Relaxed structures: amorphous Ge25Se50Te25

A learned potential made each cell by melting and quenching, and DFT then relaxed it at 0 K.

A cell of the glass, with its volume free (Ge25Se50Te25), relaxed in r2SCAN+rVV10:
100
Lattice="14.5855 0 0 0 14.5855 0 0 0 14.5855" pbc="T T T"
Se 4.495 4.522 0.145
Se 2.557 9.462 0.162
Te 12.279 11.87 0.276
Se 2.255 1.899 0.54
Te 0.609 5.971 0.459
Te 13.566 14.348 0.59
Se 9.882 0.414 0.716
Te 9.597 9.762 0.692
Ge 4.799 12.371 0.765
Se 8.307 3.991 0.919
Ge 8.172 13.373 1.166
Se 6.005 14.36 1.257
Se 2.564 12.727 1.472
Te 11.099 7.322 1.875
Te 13.816 10.369 1.955
Ge 9.313 2.221 2.147
Ge 3.649 9.399 2.287
Se 5.627 10.693 2.289
Te 0.632 2.253 2.535
Te 1.439 4.863 2.843
Se 3.816 7.081 2.829
Se 11.285 3.334 2.974
Se 7.53 7.756 3.086
Se 8.593 12.205 3.217
Te 9.226 5.763 3.276
Se 7.824 1.504 3.849
Se 2.19 10.39 3.922
Te 0.062 13.74 4.025
Ge 5.653 7.058 4.337
Se 11.342 14.475 4.443
Te 13.159 11.333 4.456
Ge 9.001 14.118 4.547
Te 11.277 8.553 4.68
Se 6.181 4.846 5.047
Ge 11.368 2.169 5.1
Te 12.506 6.243 5.484
Se 4.941 1.388 5.71
Se 2.211 4.068 5.844
Ge 2.836 9.006 5.754
Se 5.114 12.462 5.792
Se 0.861 7.645 5.935
Se 13.542 2.538 6.001
Se 5.202 8.699 6.014
Se 8.188 9.823 6.011
Ge 4.508 3.655 6.308
Se 1.233 14.047 6.274
Se 9.717 3.042 6.508
Ge 7.164 11.749 6.848
Se 8.655 13.612 6.842
Ge 13.966 0.534 7.346
Ge 1.653 5.882 7.312
Te 10.694 9.946 7.258
Ge 11.082 5.094 7.586
Se 12.17 13.594 7.706
Te 2.239 10.538 7.961
Ge 4.315 12.272 8.011
Ge 5.024 1.138 8.073
Te 8.56 6.189 8.05
Se 13.073 9.456 8.516
Se 3.562 6.549 8.554
Se 4.606 3.414 8.676
Se 14.471 5.061 8.676
Se 10.631 7.743 8.684
Se 3.308 14.244 8.884
Se 7.092 0.641 9.138
Se 6.246 11.416 9.068
Te 10.711 2.589 9.386
Se 14.328 1.125 9.646
Ge 2.799 8.473 9.698
Ge 12.838 13.862 10.001
Te 8.531 4.197 10.054
Se 10.256 11.569 10.355
Ge 12.333 10.484 10.518
Ge 0.429 5.907 10.822
Se 0.846 8.247 11.012
Se 14.058 12.055 11.022
Se 4.495 9.046 11.239
Se 5.979 5.674 11.256
Te 6.004 0.223 11.398
Se 8.225 9.112 11.383
Se 2.278 4.629 11.57
Te 10.753 13.956 11.605
Se 4.367 2.155 11.682
Te 2.862 11.801 12.007
Te 11.11 2.319 12.242
Te 12.862 5.522 12.176
Se 12.269 8.799 12.273
Se 2.125 14.21 12.296
Ge 7.304 7.207 12.545
Ge 5.694 3.803 12.813
Ge 9.973 8.626 12.923
Te 13.691 2.989 12.993
Se 5.216 11.862 13.051
Se 9.387 6.351 13.348
Te 7.736 2.391 13.43
Ge 3.904 7.986 13.398
Ge 2.783 5.749 13.616
Se 8.335 11.885 13.953
Se 6.055 8.002 14.396
Ge 1.516 14.296 14.583

A cell of the glass, with its volume free (Ge25Se50Te25), relaxed in r2SCAN+rVV10:
100
Lattice="14.8608 0 0 0 14.8608 0 0 0 14.8608" pbc="T T T"
Ge 0.948 6.954 0.071
Te 1.143 11.235 0.145
Ge 13.94 14.695 0.349
Te 11.762 11.628 0.497
Ge 14.645 3.59 0.728
Te 10.313 1.038 0.802
Te 13.577 7.904 1.106
Se 12.455 4.218 1.453
Se 9.584 7.794 1.484
Te 1.081 13.571 1.573
Te 3.598 4.679 1.673
Ge 5.835 10.355 1.724
Se 2.686 7.071 1.751
Se 8.019 11.234 1.915
Se 12.448 0.4 2.122
Se 4.097 11.881 2.24
Te 0.359 9.737 2.328
Te 4.978 0.921 2.496
Ge 1.328 3.799 2.623
Se 8.572 0.8 2.818
Ge 8.291 9.085 2.993
Te 9.424 5.757 3.054
Se 6 8.409 3.068
Se 1.362 1.673 3.696
Ge 12.984 4.598 3.781
Ge 4.944 13.499 3.787
Se 0.312 5.498 3.958
Se 10.443 12.833 4.234
Te 6.306 4.23 4.304
Se 4.771 2.269 4.689
Te 11.457 6.465 4.735
Te 9.965 0.44 4.838
Se 6.94 12.76 4.886
Se 9.097 9.123 5.238
Se 12.862 2.722 5.304
Te 3.238 7.041 5.28
Se 3.17 13.835 5.332
Se 12.268 10.092 5.421
Ge 0.317 2.408 5.708
Te 8.558 3.655 5.775
Se 1.047 10.626 5.827
Se 4.764 10.409 6.181
Ge 11.144 11.986 6.282
Te 7.186 7.788 6.438
Ge 2.766 9.224 6.612
Se 1.419 4.231 6.771
Ge 13.99 9.909 7.015
Ge 4.274 12.578 7.042
Se 12.786 13.511 7.097
Te 6.558 13.824 7.206
Se 0.795 0.751 7.385
Se 4.491 6.369 7.443
Se 14.379 7.622 7.53
Te 8.368 5.713 7.712
Se 9.588 11.683 8.089
Se 4.486 2.321 8.295
Ge 2.107 2.539 8.295
Se 10.814 8.417 8.632
Se 11.641 4.963 8.709
Ge 3.19 7.979 8.723
Se 2.685 12.745 8.797
Te 13.581 11.886 8.865
Te 13.326 3.086 9.041
Ge 12.677 7.067 9.163
Ge 11.139 10.594 9.548
Se 1.881 6.4 9.91
Te 10.264 0.2 10.015
Se 4.641 9.287 10.144
Se 0.847 10.071 10.213
Ge 3.052 11.011 10.415
Ge 4.171 3.134 10.526
Te 5.616 14.73 10.517
Se 1.804 2.898 10.623
Se 4.885 5.392 10.844
Ge 12.339 1.552 10.893
Se 8.433 3.237 10.889
Se 14.119 0.076 11.196
Se 8.154 7.017 11.213
Ge 0.771 7.958 11.305
Se 13.373 7.235 11.466
Se 6.967 11.351 11.56
Ge 7.036 4.978 11.748
Se 10.615 10.891 11.764
Se 5.241 1.815 12.156
Ge 7.187 13.657 12.244
Se 3.171 12.183 12.449
Te 9.604 14.43 12.635
Ge 9.837 3.815 12.707
Te 10.161 6.438 12.676
Se 11.921 2.719 12.978
Se 1.923 8.411 13.325
Ge 5.325 11.486 13.263
Te 12.95 13.315 13.257
Te 12.24 9.569 13.641
Se 0.595 4.952 13.784
Se 6.699 4.706 14.081
Se 0.095 1.74 14.168
Se 6.108 13.42 14.403
Se 5.224 9.47 14.468
Se 8.651 3.404 14.789

A cell of the glass, with its volume free (Ge25Se50Te25), relaxed in r2SCAN+rVV10:
100
Lattice="14.8282 0 0 0 14.8282 0 0 0 14.8282" pbc="T T T"
Te 0.538 7.174 0.068
Te 5.752 0.927 0.294
Se 1.991 3.011 0.36
Se 4.932 8.108 0.537
Se 12.963 3.865 0.705
Se 7.441 4.31 0.944
Te 8.842 6.492 1.135
Se 10.283 9.337 1.087
Te 9.467 1.426 1.156
Se 1.951 13.982 1.174
Ge 3.911 0.239 1.99
Ge 11.728 2.327 2.007
Se 12.322 5.818 1.976
Ge 6.417 12.222 1.974
Se 14.072 11.671 2.084
Se 8.741 12.653 2.304
Se 1.051 7.418 2.544
Ge 2.313 3.577 2.603
Se 13.083 0.456 2.69
Se 6.449 9.949 2.732
Ge 8.816 10.31 2.751
Te 4.005 5.589 2.931
Ge 1.347 12.45 2.874
Te 11.927 8.73 3.035
Se 2.89 10.631 3.142
Te 6.386 4.23 3.22
Ge 14.26 5.865 3.418
Se 5.283 13.729 3.422
Se 3.346 1.753 3.758
Se 0.363 3.76 3.968
Se 11.172 3.199 4.155
Se 0.66 13.885 4.682
Ge 12.181 1.129 4.753
Te 9.78 9.087 4.809
Ge 2.185 9.852 5.297
Se 13.373 6.721 5.48
Se 2.472 7.489 5.536
Se 14.668 10.26 5.496
Se 7.142 11.701 5.736
Se 6.117 8.054 5.765
Se 10.839 14.286 5.789
Te 4.92 4.304 6.46
Se 13.636 1.574 6.612
Te 2.791 0.882 6.779
Ge 0.516 7.039 6.822
Ge 5.649 10.163 6.817
Te 0.271 12.437 6.779
Se 3.417 11 7.004
Te 9.793 5.734 7.145
Ge 11.796 0.501 7.693
Se 0.957 4.877 7.744
Ge 5.922 6.617 7.658
Se 6.381 2.655 7.774
Ge 8.102 11.755 7.891
Se 10.367 11.035 8.012
Se 10.2 2.043 8.544
Ge 3.18 4.956 8.499
Ge 4.424 1.613 8.648
Te 14.637 8.808 8.616
Se 1.306 0.132 8.731
Se 8.421 13.914 8.835
Te 11.916 5.696 8.895
Se 6.532 10.346 9.02
Se 4.068 7.07 9.134
Te 7.92 6.135 9.199
Se 12.491 13.96 9.488
Ge 10.421 12.825 9.595
Se 13.982 2.445 9.845
Se 5.047 14.425 9.772
Ge 11.717 3.264 9.913
Se 3.377 3.214 10.122
Se 10.041 8.699 10.32
Se 2.091 11.561 10.328
Ge 2.782 13.847 10.275
Te 1.035 7.704 10.784
Te 11.89 10.134 11.346
Te 13.857 6.021 11.774
Se 10.285 12.073 11.837
Te 10.186 6.646 11.853
Se 4.575 9.377 12.042
Te 8.329 2.746 12.077
Te 14.663 3.409 12.083
Te 11.004 3.202 12.44
Se 6.536 6.063 12.504
Ge 1.376 12.191 12.52
Se 2.309 14.394 12.548
Te 8.419 14.779 12.471
Te 4.786 2.142 12.855
Se 2.904 5.68 12.85
Se 13.866 12.321 13.01
Ge 4.584 7.265 13.159
Ge 8.289 7.304 13.546
Se 8.101 9.695 13.537
Ge 5.788 9.906 14.051
Se 1.968 10.511 14.108
Te 10.554 14.529 14.134
Ge 4.131 4.187 14.549
Se 13.353 8.72 14.647
Se 5.513 12.222 14.587
Ge 14.542 10.798 14.75

A cell of the glass, with its volume free (Ge25Se50Te25), relaxed in r2SCAN+rVV10:
100
Lattice="14.7384 0 0 0 14.7384 0 0 0 14.7384" pbc="T T T"
Se 11.96 5.445 0.373
Se 14.483 10.567 0.532
Te 5.144 11.119 0.59
Te 3.353 9.001 0.885
Te 8.041 13.166 0.939
Ge 12.863 1.049 1.139
Se 12.073 13.473 1.501
Te 10.724 2.468 1.6
Se 10.85 10.098 1.778
Te 2.782 13.335 1.844
Se 8.563 6.689 2.149
Ge 6.98 8.511 2.08
Se 0.57 5.1 2.391
Se 14.733 1.067 2.512
Ge 13.016 5.642 2.53
Ge 9.061 11.475 2.609
Se 4.782 7.76 2.651
Te 6.389 2.052 3.028
Se 5.432 4.388 3.002
Se 13.382 7.816 3.486
Te 4.877 13.136 3.624
Ge 11.232 8.788 3.716
Se 7.492 10.144 3.768
Ge 0.038 3.09 3.915
Te 12.074 3.699 4.009
Se 9.713 7.034 4.179
Se 9.763 13.11 4.231
Te 1.768 10.302 4.565
Se 13.567 12.685 4.694
Te 4.682 0.809 4.867
Ge 6.386 5.019 5.113
Se 2.804 6.213 5.167
Se 8.639 4.266 5.434
Ge 11.435 12.084 5.557
Se 6.491 7.351 5.662
Se 11.05 9.78 5.889
Se 3.912 10.053 5.891
Ge 0.351 11.693 6.27
Ge 4.235 7.701 6.365
Se 14.078 5.557 6.488
Se 8.437 0.805 6.651
Se 13.429 1.117 6.79
Se 5.383 3.659 6.794
Se 2.166 2.901 6.965
Ge 1.629 5.269 7
Ge 7.623 2.957 7.129
Te 7.179 11.984 7.323
Se 2.019 13.121 7.291
Se 11.18 4.026 7.744
Se 10.813 12.942 7.739
Se 13.805 10.316 7.756
Te 9.403 6.745 8.149
Ge 0.425 1.956 8.24
Se 4.937 0.649 8.301
Ge 7.117 14.403 8.26
Ge 12.283 14.63 8.448
Ge 13.209 4.934 8.608
Se 1.831 6.592 8.946
Te 4.306 7.137 8.899
Se 7.922 8.72 8.871
Ge 1.283 14.528 9.11
Te 5.28 11.379 9.168
Se 7.904 3.259 9.455
Ge 10.247 3.1 9.71
Ge 14.582 11.165 9.766
Se 14.408 3.391 9.956
Se 13.014 6.846 9.962
Te 9.612 10.164 10.105
Se 13.969 13.596 10.067
Se 2.141 10.787 10.19
Se 11.183 0.951 10.293
Se 3.429 3.551 10.422
Ge 10.671 6.51 10.444
Se 8.125 14.102 10.407
Ge 4.323 1.333 10.522
Se 2.563 14.504 11.098
Se 13.587 9.954 11.529
Te 6.343 12.639 11.486
Se 10.59 4.413 11.642
Te 6.326 6.035 11.658
Se 1.886 7.439 12.09
Te 9.879 8.327 12.137
Ge 1.18 9.651 12.061
Se 5.901 1.755 12.271
Ge 4.892 3.955 12.257
Se 11.275 11.83 13.119
Se 13.327 1.013 13.51
Se 0.09 13.937 13.629
Te 9.451 1.612 13.737
Te 7.925 6.004 13.954
Se 1.644 11.071 13.971
Te 2.293 2.332 14.296
Te 13.133 7.554 14.302
Se 3.862 4.307 14.412
Te 0.965 6.506 14.383
Ge 13.181 12.37 14.388
Ge 10.283 13.767 14.372
Te 3.924 0.113 14.543
Se 7.011 9.44 14.649
Te 7.496 3.384 14.711

A cell of the glass, with its volume free (Ge25Se50Te25), relaxed in r2SCAN+rVV10:
100
Lattice="14.8565 0 0 0 14.8565 0 0 0 14.8565" pbc="T T T"
Se 11.437 2.027 0.135
Ge 8.067 4.062 0.066
Ge 3.276 6.665 0.063
Ge 2.648 14.177 0.119
Ge 2.8 10.593 0.825
Se 6.869 0.343 1.296
Ge 10.031 10.617 1.636
Se 8.27 12.177 1.933
Te 5.066 6.459 1.961
Se 0.83 11.345 1.984
Te 13.148 4.214 2.3
Se 3.46 13.903 2.314
Se 8.051 4.013 2.424
Se 9.574 8.405 2.403
Te 4.694 9.993 2.561
Se 11.761 11.857 2.722
Ge 6.572 2.188 2.776
Se 4.31 2.934 2.926
Te 14.533 6.515 2.969
Se 10.425 0.67 3.144
Ge 9.899 13.202 3.36
Ge 3.269 0.935 3.756
Se 0.977 1.505 4.136
Ge 1.717 10.706 4.088
Se 11.552 4.313 4.275
Se 2.087 8.349 4.301
Se 3.91 11.586 4.44
Ge 9.253 8.663 4.713
Se 7.105 1.782 5.04
Se 7.45 10.154 5.115
Ge 9.253 0.741 5.207
Se 2.366 5.123 5.243
Se 8.585 6.452 5.244
Ge 0.031 5.631 5.397
Se 11.333 9.485 5.471
Se 9.13 13.274 5.623
Se 4.324 0.268 5.809
Se 0.07 10.969 5.797
Te 13.297 3.682 6.086
Ge 0.807 0.633 6.358
Ge 1.06 8.858 6.402
Te 2.493 13.543 6.602
Se 13.497 14.543 6.662
Se 10.301 2.019 6.924
Se 14.434 7.187 7.148
Se 5.236 3.719 7.23
Ge 2.895 4.195 7.32
Ge 7.329 10.037 7.489
Ge 8.47 6.727 7.588
Se 2.985 9.292 7.679
Ge 10.985 9.44 7.806
Se 5.803 11.776 7.922
Te 1.128 2.475 8.19
Se 6.584 7.954 8.352
Se 10.614 7.203 8.506
Se 7.311 0.444 8.627
Te 8.354 4.333 8.57
Se 9.246 10.804 8.641
Te 13.196 10.47 8.686
Ge 9.668 0.868 8.994
Ge 13.018 14.825 8.993
Se 10.942 13.681 9.085
Se 2.974 5.577 9.296
Se 12.829 2.305 9.536
Ge 4.964 4.233 9.526
Te 2.094 10.443 9.797
Te 13.238 5.966 10.308
Ge 5.577 11.808 10.316
Se 4.18 13.736 10.358
Te 0.171 13.786 10.396
Ge 5.839 0.573 10.525
Se 6.943 5.07 10.545
Se 4.213 2.32 10.723
Te 10.723 2.256 10.977
Te 4.343 9.679 11.172
Te 12.893 9.638 11.347
Te 0.337 7.19 11.744
Te 10.968 6.445 11.851
Te 7.642 12.012 11.916
Se 7.559 9.429 12.102
Se 0.296 0.738 12.261
Te 1.798 4.822 12.269
Se 7.266 0.338 12.411
Te 13.885 11.797 12.87
Se 4.752 6.626 13.019
Te 13.004 3.379 13.478
Se 3.554 1.071 13.67
Se 9.371 2.302 13.947
Se 3.333 12.144 13.929
Se 5.947 3.579 13.973
Ge 5.864 1.234 14.197
Te 12.055 5.814 14.333
Se 8.532 6.312 14.319
Se 10.523 10.012 14.251
Te 6.681 9.799 14.548
Te 0.04 14.573 14.593
Ge 6.363 7.226 14.712
Te 13.041 9.821 14.658
Se 1.732 4.866 14.827
Se 1.839 8.587 14.775

A cell of the glass, with its volume free (Ge25Se50Te25), relaxed in r2SCAN+rVV10:
100
Lattice="14.7456 0 0 0 14.7456 0 0 0 14.7456" pbc="T T T"
Ge 13.573 12.095 0.001
Se 8.315 3.085 0.059
Te 11.374 6.769 0.279
Ge 9.99 12.461 0.291
Te 7.437 7.137 0.411
Ge 2.364 12.713 0.387
Se 1.969 0.31 0.626
Se 8.313 14.051 0.793
Ge 13.015 8.648 0.886
Se 11.985 13.45 1.093
Se 0.476 7.834 1.25
Se 9.723 10.38 1.406
Se 0.602 11.586 1.49
Te 0.964 3.932 1.622
Te 6.654 2.237 1.798
Te 4.497 12.37 1.767
Ge 13.846 2.189 2.059
Te 3.823 9.729 2.181
Se 11.585 2.615 2.66
Te 5.046 4.841 2.891
Se 12.611 9.526 3.075
Ge 8.399 14.032 3.161
Te 14.588 0.044 3.432
Se 3.147 6.662 3.527
Ge 14.559 8.213 3.502
Se 6.972 6.327 3.673
Se 8.14 1.582 3.793
Ge 1.41 5.117 3.876
Se 10.37 13.067 4.078
Se 6.821 12.536 4.157
Te 4.223 0.313 4.359
Se 14.076 6.125 4.517
Se 10.591 5.705 4.946
Se 1.399 9.246 4.965
Se 9.196 9.276 4.962
Te 11.733 3.406 5.126
Ge 8.795 11.619 5.104
Te 2.538 13.097 5.31
Te 5.285 9.354 5.394
Se 2.058 3.54 5.543
Se 14.075 1.039 5.738
Te 8.247 5.822 5.888
Se 13.819 11.934 5.989
Te 5.936 3.337 6.637
Ge 14.569 9.79 6.662
Se 12.679 8.364 6.794
Te 4.067 11.46 6.853
Te 11.974 0.321 7.048
Te 4.955 0.833 6.995
Te 3.655 4.89 7.005
Ge 8.448 9.415 7.22
Se 8.555 11.776 7.454
Se 6.251 8.498 7.568
Ge 13.181 12.973 8.019
Se 0.379 6.01 8.214
Se 0.818 2.412 8.408
Te 11.827 4.584 8.454
Se 9.6 3.326 8.649
Se 9.626 8.104 8.806
Se 0.871 9.877 8.777
Ge 11.784 9.108 8.874
Se 0.524 13.47 9.164
Te 8.005 0.337 9.355
Te 11.815 11.57 9.734
Se 3.988 13.421 9.652
Ge 1.184 4.368 9.763
Ge 0.181 7.818 9.785
Ge 0.128 0.863 10.017
Te 3.676 4.546 10.404
Se 6.972 11.26 10.362
Te 3.82 9.169 10.622
Ge 6.238 13.568 10.56
Ge 12.596 3.534 10.723
Se 12.723 7.84 10.668
Se 12.694 1.13 10.899
Ge 9.049 3.407 11.019
Se 7.197 4.75 11.447
Se 5.734 7.809 11.547
Se 8.911 1.094 11.622
Se 14.589 4.37 11.739
Se 1.776 1.176 11.893
Te 1.659 7.978 11.904
Ge 3.457 13.955 11.889
Se 9.42 8.898 12.229
Se 10.919 4.19 12.265
Ge 8.197 10.925 12.361
Se 5.604 14.68 12.607
Se 9.822 12.634 12.671
Se 14.164 13.224 12.751
Se 2.737 11.961 12.889
Te 3.212 4.881 13.129
Ge 0.281 0.446 13.721
Ge 5.9 8.7 13.767
Se 12.805 10.104 13.764
Se 4.512 2.831 13.936
Ge 6.453 4.49 13.854
Se 6.567 10.965 14.066
Se 13.362 1.938 14.432
Ge 9.525 8.55 14.597
Se 3.676 8.659 14.623
